Relaxed structures from a DFT study of the L12 Al3Sc(111) / 3.5 O atoms per nm² / L12 Al3Sc(111) junction

They can include metastable forms and reference structures, such as a clean host or a free molecule. Learned potentials proposed many of the starting structures, and made any amorphous part.

The stack (Al90O3Sc30), relaxed in r2SCAN under constraints:
123
Lattice="10.0101 0 0 -5.005 8.669 0 0 0 35" pbc="T T F"
Al 1.668 0 6.5
Sc 6.673 0 6.5
Al -0.834 1.445 6.5
Al 4.171 1.445 6.5
Sc 1.668 2.89 6.5
Al 6.673 2.89 6.5
Al -0.834 4.335 6.5
Al 4.171 4.335 6.5
Sc -3.337 5.779 6.5
Al 1.668 5.779 6.5
Al -0.834 7.224 6.5
Al 4.171 7.224 6.5
Sc 3.337 0 8.859
Al 8.342 0 8.859
Al 0.834 1.445 8.859
Al 5.839 1.445 8.859
Sc -1.668 2.89 8.859
Al 3.337 2.89 8.859
Al 0.834 4.335 8.859
Al 5.839 4.335 8.859
Al -1.668 5.779 8.859
Sc 3.337 5.779 8.859
Al -4.171 7.224 8.859
Al 0.834 7.224 8.859
Al 4.997 0.01 11.226
Al 2.487 1.455 11.215
Al 7.509 1.47 11.244
Al 0.003 2.895 11.247
Sc 4.998 2.923 11.204
Al -2.496 4.347 11.239
Al 2.498 4.335 11.242
Al 5.012 5.789 11.241
Al -2.501 7.229 11.245
Al 2.519 7.201 11.195
Sc 10.002 0.004 11.26
Sc 0.007 5.783 11.255
Al 4.084 1.381 13.514
Sc 1.746 8.589 13.525
Al -0.819 1.476 13.636
Al 6.753 2.903 13.627
Al 4.166 4.349 13.629
Al -0.804 4.361 13.643
Al 1.692 5.756 13.604
Al -0.835 7.219 13.632
Al 4.203 7.201 13.61
Al -3.362 8.653 13.627
Sc 1.696 2.883 13.664
Sc 6.671 5.757 13.661
O 5.692 1.536 14.367
Al 8.425 0.054 16.009
Al 0.844 1.445 16.05
Sc 3.29 5.896 16.03
Al 0.8 7.199 15.998
Al 5.804 7.218 16.04
Sc -1.803 8.611 16.036
Al 6.162 1.582 16.097
Sc -1.49 2.966 16.086
Al 3.181 2.952 16.106
Al 0.862 4.396 16.052
Al 5.907 4.4 16.101
Al -1.639 5.804 16.054
O 4.95 2.843 16.494
O 5.204 0.172 16.642
Sc 0.003 0.026 18.44
Al 4.982 5.816 18.439
Al 4.944 0.024 18.495
Al 2.501 1.472 18.472
Al 7.572 1.54 18.5
Al 0.04 2.919 18.485
Al -2.494 4.37 18.453
Al 2.509 4.394 18.456
Sc 0.001 5.768 18.48
Al -2.497 7.245 18.457
Al 2.486 7.271 18.452
Sc 4.995 2.979 18.616
Al 1.663 0.038 20.839
Sc 6.659 0.055 20.809
Sc -3.346 5.82 20.828
Al 4.158 7.277 20.84
Al -0.826 1.483 20.853
Al 4.159 1.489 20.89
Sc 1.673 2.935 20.85
Al 6.694 2.939 20.887
Al -0.829 4.371 20.855
Al 4.152 4.406 20.89
Al 1.667 5.833 20.85
Al -0.839 7.252 20.854
Sc 3.328 0.043 23.212
Al 8.34 0.049 23.213
Al 0.829 1.485 23.222
Al 5.841 1.485 23.227
Sc -1.664 2.939 23.216
Al 3.329 2.938 23.234
Al 0.83 4.387 23.221
Al 5.838 4.384 23.229
Al -1.671 5.825 23.221
Sc 3.331 5.833 23.212
Al -4.178 7.275 23.216
Al 0.828 7.271 23.214
Sc -0.002 0.048 25.594
Al 5.003 0.048 25.594
Al 2.5 1.493 25.594
Al 7.505 1.493 25.594
Al -0.002 2.938 25.594
Sc 5.003 2.938 25.594
Al -2.505 4.382 25.594
Al 2.5 4.382 25.594
Sc -0.002 5.827 25.594
Al 5.003 5.827 25.594
Al -2.505 7.272 25.594
Al 2.5 7.272 25.594
Al 1.666 0.048 27.953
Sc 6.671 0.048 27.953
Al -0.837 1.493 27.953
Al 4.168 1.493 27.953
Sc 1.666 2.938 27.953
Al 6.671 2.938 27.953
Al -0.837 4.382 27.953
Al 4.168 4.382 27.953
Sc -3.339 5.827 27.953
Al 1.666 5.827 27.953
Al -0.837 7.272 27.953
Al 4.168 7.272 27.953

The stack (Al90O3Sc30), relaxed in r2SCAN under constraints:
123
Lattice="10.0101 0 0 -5.005 8.669 0 0 0 35" pbc="T T F"
Al 1.668 0 6.5
Sc 6.673 0 6.5
Al -0.834 1.445 6.5
Al 4.171 1.445 6.5
Sc 1.668 2.89 6.5
Al 6.673 2.89 6.5
Al -0.834 4.335 6.5
Al 4.171 4.335 6.5
Sc -3.337 5.779 6.5
Al 1.668 5.779 6.5
Al -0.834 7.224 6.5
Al 4.171 7.224 6.5
Sc 3.337 0 8.859
Al 8.342 0 8.859
Al 0.834 1.445 8.859
Al 5.839 1.445 8.859
Sc -1.668 2.89 8.859
Al 3.337 2.89 8.859
Al 0.834 4.335 8.859
Al 5.839 4.335 8.859
Al -1.668 5.779 8.859
Sc 3.337 5.779 8.859
Al -4.171 7.224 8.859
Al 0.834 7.224 8.859
Sc 0.001 0.004 11.243
Al 2.508 1.441 11.229
Al 7.513 1.449 11.229
Al -0.003 2.891 11.231
Sc 5.006 2.886 11.243
Al -2.5 4.331 11.237
Al 2.501 4.332 11.219
Sc -0.004 5.779 11.242
Al 5.014 5.779 11.226
Al -2.5 7.228 11.237
Al 2.501 7.227 11.219
Al -0.003 8.668 11.231
Al 1.698 0.014 13.588
Al -0.822 1.443 13.609
Al 4.183 1.447 13.609
Sc 1.671 2.896 13.613
Al 6.703 2.876 13.588
Al -0.839 4.337 13.603
Al 4.164 4.325 13.572
Al 1.645 5.779 13.57
Sc 6.664 5.779 13.641
Al -0.839 7.221 13.603
Al 4.164 7.234 13.572
Sc 1.671 8.663 13.613
Al 5.833 4.232 15.892
Sc 3.271 5.779 15.862
Al -4.178 7.327 15.892
Sc 3.398 0.021 15.981
Al 8.347 0.005 15.996
Al 0.869 1.449 15.996
Al 5.874 1.441 15.996
Sc -1.607 2.868 15.981
Al 3.342 2.884 15.996
Al 0.834 4.352 16.01
Al -1.666 5.779 15.987
Al 0.834 7.206 16.01
O 5.818 4.504 17.705
O 5.818 7.055 17.705
O 3.47 5.779 17.987
Al 2.511 1.401 18.413
Al 7.516 1.489 18.413
Al -0.007 2.944 18.417
Al 2.461 4.265 18.355
Sc -0.088 5.779 18.415
Al 2.462 7.293 18.355
Al -0.007 8.615 18.417
Sc -0.014 0.161 18.465
Sc 4.991 2.729 18.465
Al 7.514 4.303 18.485
Al -2.496 7.256 18.485
Al 5.099 5.779 18.744
Al 1.7 0.003 20.838
Sc 1.714 2.898 20.788
Al 6.705 2.887 20.838
Al 1.691 5.779 20.812
Sc 1.714 8.661 20.788
Al 4.191 1.405 20.86
Al -0.814 1.484 20.86
Al -0.788 4.345 20.853
Al 4.236 4.282 20.895
Al -0.788 7.213 20.853
Al 4.236 7.277 20.895
Sc -3.265 5.779 20.986
Al 8.368 0.013 23.225
Al 5.87 1.434 23.221
Al 0.865 1.455 23.221
Sc -1.636 2.901 23.211
Al 3.363 2.876 23.225
Al 0.875 4.336 23.207
Sc 3.375 5.779 23.204
Al 0.875 7.222 23.207
Sc -1.636 8.658 23.211
Al 5.863 4.315 23.253
Al -1.614 5.779 23.256
Al -4.147 7.244 23.253
Sc 0.036 0 25.599
Al 5.042 0 25.599
Al 2.539 1.444 25.599
Al 7.544 1.444 25.599
Al 0.037 2.889 25.599
Sc 5.042 2.889 25.599
Al -2.466 4.334 25.599
Al 2.539 4.334 25.599
Sc 0.037 5.779 25.599
Al 5.042 5.779 25.599
Al -2.466 7.224 25.599
Al 2.539 7.224 25.599
Al 1.705 0 27.958
Sc 6.71 0 27.958
Al -0.798 1.444 27.958
Al 4.207 1.444 27.958
Sc 1.705 2.889 27.958
Al 6.71 2.889 27.958
Al -0.798 4.334 27.958
Al 4.207 4.334 27.958
Sc -3.3 5.779 27.958
Al 1.705 5.779 27.958
Al -0.798 7.224 27.958
Al 4.207 7.224 27.958

The stack (Al90O3Sc30), relaxed in r2SCAN under constraints:
123
Lattice="10.0101 0 0 -5.005 8.669 0 0 0 35" pbc="T T F"
Al 1.668 0 6.5
Sc 6.673 0 6.5
Al -0.834 1.445 6.5
Al 4.171 1.445 6.5
Sc 1.668 2.89 6.5
Al 6.673 2.89 6.5
Al -0.834 4.335 6.5
Al 4.171 4.335 6.5
Sc -3.337 5.779 6.5
Al 1.668 5.779 6.5
Al -0.834 7.224 6.5
Al 4.171 7.224 6.5
Sc 3.337 0 8.859
Al 8.342 0 8.859
Al 0.834 1.445 8.859
Al 5.839 1.445 8.859
Sc -1.668 2.89 8.859
Al 3.337 2.89 8.859
Al 0.834 4.335 8.859
Al 5.839 4.335 8.859
Al -1.668 5.779 8.859
Sc 3.337 5.779 8.859
Al -4.171 7.224 8.859
Al 0.834 7.224 8.859
Sc 0.027 0 11.211
Al 4.976 0 11.197
Al 2.5 1.451 11.24
Al 7.527 1.452 11.235
Al 0.013 2.9 11.229
Al -2.497 4.335 11.248
Al 2.508 4.334 11.248
Al 5.018 5.769 11.229
Al -2.505 7.218 11.24
Al 2.521 7.217 11.235
Sc 5.008 2.881 11.253
Sc 0.003 5.788 11.253
Sc 6.578 0 13.503
Al 1.664 0 13.641
Al 4.13 1.439 13.6
Al -0.853 1.494 13.575
Al 6.691 2.905 13.626
Al 4.189 4.292 13.626
Al -0.816 4.377 13.626
Al 1.686 5.764 13.626
Al -0.875 7.23 13.6
Al 4.152 7.175 13.575
Sc 1.65 2.875 13.666
Sc 6.655 5.794 13.666
O 8.465 0 14.468
Sc 3.402 0 16.047
Al 5.767 1.539 15.962
Sc -1.589 3.037 16.033
Sc 3.416 5.632 16.033
Al 0.762 7.13 15.962
Al 0.928 1.479 16.123
Al 3.348 2.856 16.057
Al 5.888 4.311 16.057
Al 0.883 4.358 16.057
Al -1.657 5.813 16.057
Al -4.078 7.19 16.123
Al 8.647 0 16.256
O 7.447 1.278 16.616
O 2.442 7.392 16.616
Al 5.039 0 18.459
Al 2.583 1.442 18.465
Al 7.608 1.473 18.482
Al 0.047 2.878 18.467
Sc 5.006 2.927 18.474
Al -2.468 4.317 18.456
Al 2.537 4.353 18.456
Sc 0.001 5.743 18.474
Al 5.052 5.791 18.467
Al -2.422 7.227 18.465
Al 2.603 7.196 18.482
Sc 0.18 0 18.562
Sc 6.733 0 20.794
Al 4.236 1.445 20.84
Sc 1.729 2.892 20.828
Al 6.717 2.889 20.841
Al -0.78 4.328 20.837
Al 4.225 4.341 20.837
Sc -3.276 5.777 20.828
Al 1.712 5.78 20.84
Al -0.769 7.223 20.84
Al 1.759 0 20.868
Al -0.766 1.441 20.861
Al 4.239 7.228 20.861
Sc 3.402 0 23.201
Al 8.396 0 23.211
Al 0.895 1.445 23.215
Al 5.899 1.445 23.202
Sc -1.608 2.892 23.195
Al 3.401 2.89 23.209
Al 0.891 4.339 23.208
Al 5.896 4.33 23.208
Al -1.604 5.779 23.209
Sc 3.397 5.777 23.195
Al -4.11 7.223 23.215
Al 0.894 7.223 23.202
Sc 0.061 0 25.579
Al 5.066 0 25.579
Al 2.564 1.444 25.579
Al 7.569 1.444 25.579
Al 0.061 2.889 25.579
Sc 5.066 2.889 25.579
Al -2.441 4.334 25.579
Al 2.564 4.334 25.579
Sc 0.061 5.779 25.579
Al 5.066 5.779 25.579
Al -2.441 7.224 25.579
Al 2.564 7.224 25.579
Al 1.729 0 27.938
Sc 6.735 0 27.938
Al -0.773 1.444 27.938
Al 4.232 1.444 27.938
Sc 1.729 2.889 27.938
Al 6.735 2.889 27.938
Al -0.773 4.334 27.938
Al 4.232 4.334 27.938
Sc -3.276 5.779 27.938
Al 1.729 5.779 27.938
Al -0.773 7.224 27.938
Al 4.232 7.224 27.938

The stack (Al90O3Sc30), relaxed in r2SCAN under constraints:
123
Lattice="10.0101 0 0 -5.005 8.669 0 0 0 35" pbc="T T F"
Al 1.668 0 6.5
Sc 6.673 0 6.5
Al -0.834 1.445 6.5
Al 4.171 1.445 6.5
Sc 1.668 2.89 6.5
Al 6.673 2.89 6.5
Al -0.834 4.335 6.5
Al 4.171 4.335 6.5
Sc -3.337 5.779 6.5
Al 1.668 5.779 6.5
Al -0.834 7.224 6.5
Al 4.171 7.224 6.5
Sc 3.337 0 8.859
Al 8.342 0 8.859
Al 0.834 1.445 8.859
Al 5.839 1.445 8.859
Sc -1.668 2.89 8.859
Al 3.337 2.89 8.859
Al 0.834 4.335 8.859
Al 5.839 4.335 8.859
Al -1.668 5.779 8.859
Sc 3.337 5.779 8.859
Al -4.171 7.224 8.859
Al 0.834 7.224 8.859
Al 5.009 0.005 11.246
Al 2.511 1.441 11.221
Al 7.502 1.434 11.226
Al -0.006 2.888 11.217
Sc 4.999 2.894 11.248
Al -2.499 4.327 11.217
Al 2.506 4.343 11.226
Al 4.999 5.784 11.221
Al -2.496 7.23 11.227
Al 2.506 7.229 11.246
Sc -4.998 8.666 11.248
Sc 0.004 5.787 11.253
Al 1.678 0.003 13.606
Al -0.814 1.413 13.596
Al 4.173 1.441 13.619
Sc 1.69 2.88 13.559
Al 6.638 2.89 13.595
Al -0.849 4.308 13.568
Al 4.17 4.342 13.607
Al 1.706 5.786 13.611
Sc 6.657 5.79 13.559
Al 4.168 7.223 13.62
Al -0.846 7.259 13.612
Sc 1.668 8.665 13.662
Sc 8.252 2.732 15.916
Al 0.993 4.314 15.894
Al -1.762 5.906 15.893
Sc 3.275 0.076 16.041
Al 0.801 1.41 16.004
Al 5.775 1.429 16.045
Al 3.345 2.888 16.018
Al 5.829 4.289 16.005
Sc 3.435 5.762 16.043
Al -4.174 7.231 16.017
Al 3.357 8.604 16.046
Al 0.842 7.237 16.093
O -0.08 5.639 16.489
O 0.127 3.004 16.791
O -2.463 4.502 16.792
Al 2.493 7.175 18.444
Al -0.037 8.634 18.446
Al 2.455 1.405 18.484
Al 7.487 1.405 18.464
Sc 4.932 2.817 18.479
Al 2.524 4.339 18.477
Al 4.997 5.717 18.484
Al -2.507 7.246 18.478
Sc 4.981 8.568 18.48
Al -0.086 2.806 18.606
Al 7.481 4.214 18.606
Sc 0.018 5.805 18.614
Sc 1.645 2.862 20.844
Sc 6.662 5.744 20.844
Sc 1.642 8.621 20.837
Al 4.136 1.41 20.861
Al 9.156 1.371 20.877
Al 6.622 2.833 20.878
Al -0.85 4.304 20.892
Al 4.152 4.299 20.862
Al 1.678 5.746 20.898
Al -0.865 7.215 20.897
Al 4.162 7.177 20.861
Al -3.354 8.633 20.86
Al 0.81 1.402 23.231
Al 5.817 1.41 23.235
Sc 8.321 2.849 23.224
Al 3.321 2.854 23.233
Al 0.821 4.293 23.244
Al 5.818 4.291 23.231
Al -1.695 5.745 23.244
Sc 3.324 5.745 23.228
Al 0.816 7.188 23.24
Al 5.818 7.194 23.23
Sc -1.688 8.639 23.227
Al 3.319 8.629 23.236
Al 2.485 1.408 25.608
Al 7.49 1.408 25.608
Al -0.018 2.853 25.608
Sc 4.987 2.853 25.608
Al 2.485 4.298 25.608
Al 7.49 4.298 25.608
Sc -0.018 5.743 25.608
Al 4.987 5.743 25.608
Al -2.52 7.187 25.608
Al 2.485 7.187 25.608
Al -0.018 8.632 25.608
Sc 4.987 8.632 25.608
Al 4.153 1.408 27.967
Al 9.158 1.408 27.967
Sc 1.651 2.853 27.967
Al 6.656 2.853 27.967
Al -0.852 4.298 27.967
Al 4.153 4.298 27.967
Al 1.651 5.743 27.967
Sc 6.656 5.743 27.967
Al -0.852 7.187 27.967
Al 4.153 7.187 27.967
Al -3.354 8.632 27.967
Sc 1.651 8.632 27.967

The stack (Al90O3Sc30), relaxed in r2SCAN under constraints:
123
Lattice="10.0101 0 0 -5.005 8.669 0 0 0 35" pbc="T T F"
Al 1.668 0 6.5
Sc 6.673 0 6.5
Al -0.834 1.445 6.5
Al 4.171 1.445 6.5
Sc 1.668 2.89 6.5
Al 6.673 2.89 6.5
Al -0.834 4.335 6.5
Al 4.171 4.335 6.5
Sc -3.337 5.779 6.5
Al 1.668 5.779 6.5
Al -0.834 7.224 6.5
Al 4.171 7.224 6.5
Sc 3.337 0 8.859
Al 8.342 0 8.859
Al 0.834 1.445 8.859
Al 5.839 1.445 8.859
Sc -1.668 2.89 8.859
Al 3.337 2.89 8.859
Al 0.834 4.335 8.859
Al 5.839 4.335 8.859
Al -1.668 5.779 8.859
Sc 3.337 5.779 8.859
Al -4.171 7.224 8.859
Al 0.834 7.224 8.859
Al 4.984 0 11.197
Al 2.492 1.441 11.228
Al 7.524 1.469 11.202
Al -0.001 2.901 11.231
Al -2.492 4.342 11.23
Al 2.513 4.327 11.23
Al 5.004 5.768 11.231
Al -2.513 7.228 11.228
Al 2.519 7.2 11.202
Sc 9.998 0 11.255
Sc 5.012 2.878 11.264
Sc 0.007 5.791 11.264
Sc 6.675 0 13.478
Al 1.624 0 13.603
Al 4.148 1.425 13.63
Al -0.846 1.463 13.631
Sc 1.664 2.887 13.63
Al 6.719 2.9 13.625
Al 4.188 4.305 13.618
Al -0.817 4.364 13.619
Al 1.714 5.769 13.624
Sc 6.669 5.782 13.63
Al -0.857 7.243 13.63
Al 4.16 7.206 13.631
O 6.611 0 15.601
Al 5.797 1.609 15.906
Al 0.792 7.06 15.906
Sc 3.149 0 15.961
Al 8.419 0 15.963
Al 0.803 1.459 16.014
Al 3.325 2.843 16.014
Sc -1.569 3.007 16.012
Al 0.882 4.341 16.03
Al 5.887 4.328 16.03
Sc 3.436 5.661 16.012
Al -1.68 5.825 16.014
Al 5.808 7.21 16.014
O 5.845 1.268 17.706
O 0.84 7.401 17.705
Sc 9.946 0 18.405
Al 2.476 1.428 18.409
Al -0.012 2.858 18.44
Al 7.472 4.296 18.44
Al 2.467 4.373 18.44
Al 4.993 5.81 18.44
Al -2.529 7.241 18.409
Al 7.51 1.486 18.491
Sc 4.924 2.999 18.483
Sc -0.081 5.67 18.483
Al 2.505 7.183 18.49
Al 4.873 0 18.602
Al 1.661 0 20.817
Al -0.821 1.431 20.848
Al 4.179 1.457 20.849
Sc 1.664 2.892 20.813
Al 6.656 2.881 20.831
Al 1.65 5.788 20.831
Sc 6.669 5.776 20.813
Al -0.826 7.211 20.849
Al 4.184 7.238 20.848
Al -0.862 4.304 20.858
Al 4.143 4.364 20.858
Sc 6.699 0 20.964
Sc 3.334 0 23.197
Al 8.349 0 23.244
Al 0.83 1.442 23.211
Al 5.821 1.458 23.24
Al 3.316 2.899 23.222
Sc 8.328 2.88 23.201
Al 0.819 4.329 23.22
Al 5.824 4.34 23.22
Al -1.689 5.769 23.222
Sc 3.323 5.788 23.201
Al 0.816 7.21 23.24
Al 5.835 7.227 23.211
Al 4.995 0 25.592
Sc 10 0 25.592
Al 2.492 1.444 25.592
Al 7.498 1.444 25.592
Al -0.01 2.889 25.592
Sc 4.995 2.889 25.592
Al 2.492 4.334 25.592
Al 7.498 4.334 25.592
Sc -0.01 5.779 25.592
Al 4.995 5.779 25.592
Al -2.513 7.224 25.592
Al 2.492 7.224 25.592
Al 1.658 0 27.952
Sc 6.663 0 27.952
Al 4.161 1.444 27.952
Al 9.166 1.444 27.952
Sc 1.658 2.889 27.952
Al 6.663 2.889 27.952
Al -0.844 4.334 27.952
Al 4.161 4.334 27.952
Al 1.658 5.779 27.952
Sc 6.663 5.779 27.952
Al -0.844 7.224 27.952
Al 4.161 7.224 27.952

The stack (Al90O3Sc30), relaxed in r2SCAN under constraints:
123
Lattice="10.0101 0 0 -5.005 8.669 0 0 0 35" pbc="T T F"
Al 1.668 0 6.5
Sc 6.673 0 6.5
Al -0.834 1.445 6.5
Al 4.171 1.445 6.5
Sc 1.668 2.89 6.5
Al 6.673 2.89 6.5
Al -0.834 4.335 6.5
Al 4.171 4.335 6.5
Sc -3.337 5.779 6.5
Al 1.668 5.779 6.5
Al -0.834 7.224 6.5
Al 4.171 7.224 6.5
Sc 3.337 0 8.859
Al 8.342 0 8.859
Al 0.834 1.445 8.859
Al 5.839 1.445 8.859
Sc -1.668 2.89 8.859
Al 3.337 2.89 8.859
Al 0.834 4.335 8.859
Al 5.839 4.335 8.859
Al -1.668 5.779 8.859
Sc 3.337 5.779 8.859
Al -4.171 7.224 8.859
Al 0.834 7.224 8.859
Al 5.015 0.005 11.223
Al 2.505 1.448 11.227
Al 7.512 1.451 11.242
Al 0.003 2.888 11.241
Sc 5.01 2.896 11.237
Al -2.497 4.329 11.216
Al 2.497 4.333 11.236
Sc -0.004 5.777 11.242
Al 4.99 5.78 11.219
Al -2.498 7.235 11.219
Al 2.496 7.222 11.238
Sc 4.998 8.667 11.258
Sc 6.657 5.753 13.543
Sc 6.688 0.009 13.635
Al -0.842 1.469 13.636
Al 4.196 1.464 13.564
Sc 1.672 2.867 13.64
Al 6.681 2.895 13.604
Al -0.838 4.329 13.592
Al 4.155 4.329 13.603
Al 1.654 5.776 13.604
Al -0.834 7.223 13.596
Al 4.137 7.191 13.596
Al -3.31 8.648 13.575
Sc 3.418 0.106 15.913
Al -1.637 5.813 15.924
Al 5.793 7.067 15.894
Al 5.866 1.51 15.986
Al 3.349 2.921 16.002
Sc -1.707 3.007 16.03
Al 5.808 4.333 15.993
Al 0.821 4.358 15.995
Sc 3.275 5.726 16.009
Al 0.829 7.239 16.002
Al 8.295 0.011 16.059
Al 0.862 1.604 16.071
O -4.886 8.648 16.431
O -2.622 7.16 16.797
Al 5.127 0.085 18.342
Al 2.452 1.507 18.434
Al 7.513 1.5 18.428
Al -0.025 2.904 18.425
Sc 4.981 2.892 18.416
Al 2.496 4.322 18.431
Sc 0.051 5.726 18.397
Al 2.474 7.25 18.421
Al 7.46 4.35 18.483
Al 4.896 5.769 18.45
Sc 9.926 0.065 18.569
Al -2.731 7.232 18.604
O -0.997 7.463 18.98
Al 4.147 1.475 20.829
Sc 1.618 2.923 20.83
Al 6.621 2.918 20.838
Al 4.113 4.336 20.828
Al -0.895 4.382 20.837
Al 1.611 5.816 20.824
Al -0.874 7.214 20.849
Al 1.59 0.027 20.899
Sc 6.689 0.053 20.853
Al 9.132 1.5 20.874
Sc 6.556 5.764 20.884
Al 4.11 7.241 20.872
Sc 3.297 0.024 23.187
Al 8.3 0.029 23.23
Al 0.789 1.476 23.231
Al 5.789 1.477 23.221
Al 3.29 2.907 23.215
Sc 8.288 2.921 23.205
Al 5.775 4.34 23.227
Al 0.779 4.366 23.21
Al -1.725 5.803 23.226
Sc 3.279 5.798 23.197
Al 5.784 7.249 23.239
Al 0.791 7.252 23.223
Al 4.952 0.025 25.592
Sc 9.957 0.025 25.592
Al 2.45 1.47 25.592
Al 7.455 1.47 25.592
Al -0.053 2.915 25.592
Sc 4.952 2.915 25.592
Al 2.45 4.359 25.592
Al 7.455 4.359 25.592
Sc -0.053 5.804 25.592
Al 4.952 5.804 25.592
Al -2.555 7.249 25.592
Al 2.45 7.249 25.592
Al 1.616 0.025 27.951
Sc 6.621 0.025 27.951
Al 4.118 1.47 27.951
Al 9.123 1.47 27.951
Sc 1.616 2.915 27.951
Al 6.621 2.915 27.951
Al -0.887 4.359 27.951
Al 4.118 4.359 27.951
Al 1.616 5.804 27.951
Sc 6.621 5.804 27.951
Al -0.887 7.249 27.951
Al 4.118 7.249 27.951

The stack (Al90O3Sc30), relaxed in r2SCAN under constraints:
123
Lattice="10.0101 0 0 -5.005 8.669 0 0 0 35" pbc="T T F"
Al 1.668 0 6.5
Sc 6.673 0 6.5
Al -0.834 1.445 6.5
Al 4.171 1.445 6.5
Sc 1.668 2.89 6.5
Al 6.673 2.89 6.5
Al -0.834 4.335 6.5
Al 4.171 4.335 6.5
Sc -3.337 5.779 6.5
Al 1.668 5.779 6.5
Al -0.834 7.224 6.5
Al 4.171 7.224 6.5
Sc 3.337 0 8.859
Al 8.342 0 8.859
Al 0.834 1.445 8.859
Al 5.839 1.445 8.859
Sc -1.668 2.89 8.859
Al 3.337 2.89 8.859
Al 0.834 4.335 8.859
Al 5.839 4.335 8.859
Al -1.668 5.779 8.859
Sc 3.337 5.779 8.859
Al -4.171 7.224 8.859
Al 0.834 7.224 8.859
Al 5.013 0.001 11.221
Sc 10.006 0.001 11.238
Al 2.502 1.446 11.22
Al 7.509 1.448 11.234
Al 0.002 2.889 11.226
Sc 5.006 2.896 11.24
Al -2.501 4.338 11.233
Al 2.51 4.343 11.235
Sc 0.006 5.775 11.237
Al 5.005 5.782 11.241
Al -2.502 7.221 11.229
Al 2.508 7.215 11.239
Al 1.638 0.008 13.57
Al 9.176 1.429 13.593
Al 4.167 1.454 13.56
Sc 1.671 2.885 13.61
Al 6.686 2.903 13.587
Al -0.82 4.318 13.583
Al 4.178 4.342 13.624
Sc -3.325 5.794 13.648
Al 1.677 5.774 13.623
Al -0.822 7.219 13.565
Al 4.163 7.219 13.617
Sc 1.665 8.667 13.623
Sc 3.301 0.016 15.854
Al 5.812 1.519 15.873
Sc -1.618 2.856 15.936
Al -1.581 5.751 15.897
Al 0.83 1.431 16.006
Al 3.34 2.886 15.997
Al 0.844 4.319 15.992
Al 5.859 4.319 15.995
Sc 3.353 5.772 16.038
Al 0.843 7.16 15.977
Al 5.793 7.269 16.007
Al 3.327 8.665 15.991
O 5.813 1.212 17.684
O -1.876 5.889 17.711
O -1.568 8.609 17.981
Sc 9.897 0.01 18.429
Al 2.43 1.478 18.36
Al -0.03 2.874 18.411
Al 2.531 4.324 18.442
Al 7.497 1.447 18.479
Sc 5.006 3.008 18.466
Al 7.514 4.296 18.478
Sc 0.101 5.681 18.467
Al 4.969 5.809 18.471
Al 2.518 7.17 18.477
Al -2.669 7.264 18.57
Al 0.117 8.512 18.621
Sc 1.673 2.843 20.804
Al -0.866 4.284 20.84
Al 4.193 1.41 20.87
Al 9.162 1.414 20.862
Al 6.658 2.834 20.853
Al 4.147 4.308 20.876
Al 1.672 5.717 20.879
Sc 6.619 5.734 20.918
Al -0.858 7.125 20.898
Al 4.159 7.198 20.866
Al -3.389 8.645 20.867
Sc 1.674 8.589 20.929
Al 0.82 1.412 23.23
Al 5.817 1.405 23.248
Al 3.321 2.846 23.235
Sc 8.321 2.843 23.222
Al 0.82 4.282 23.238
Al -1.68 5.728 23.25
Sc 3.324 5.739 23.229
Sc -1.688 8.623 23.223
Al 5.818 4.289 23.259
Al 0.815 7.167 23.26
Al 5.818 7.192 23.251
Al 3.331 8.631 23.257
Al 2.487 1.4 25.616
Al 7.492 1.4 25.616
Al -0.015 2.844 25.616
Sc 4.99 2.844 25.616
Al 2.487 4.289 25.616
Al 7.492 4.289 25.616
Sc -0.015 5.734 25.616
Al 4.99 5.734 25.616
Al -2.518 7.179 25.616
Al 2.487 7.179 25.616
Al -0.015 8.624 25.616
Sc 4.99 8.624 25.616
Al 4.156 1.4 27.975
Al 9.161 1.4 27.975
Sc 1.653 2.844 27.975
Al 6.658 2.844 27.975
Al -0.849 4.289 27.975
Al 4.156 4.289 27.975
Al 1.653 5.734 27.975
Sc 6.658 5.734 27.975
Al -0.849 7.179 27.975
Al 4.156 7.179 27.975
Al -3.352 8.624 27.975
Sc 1.653 8.624 27.975
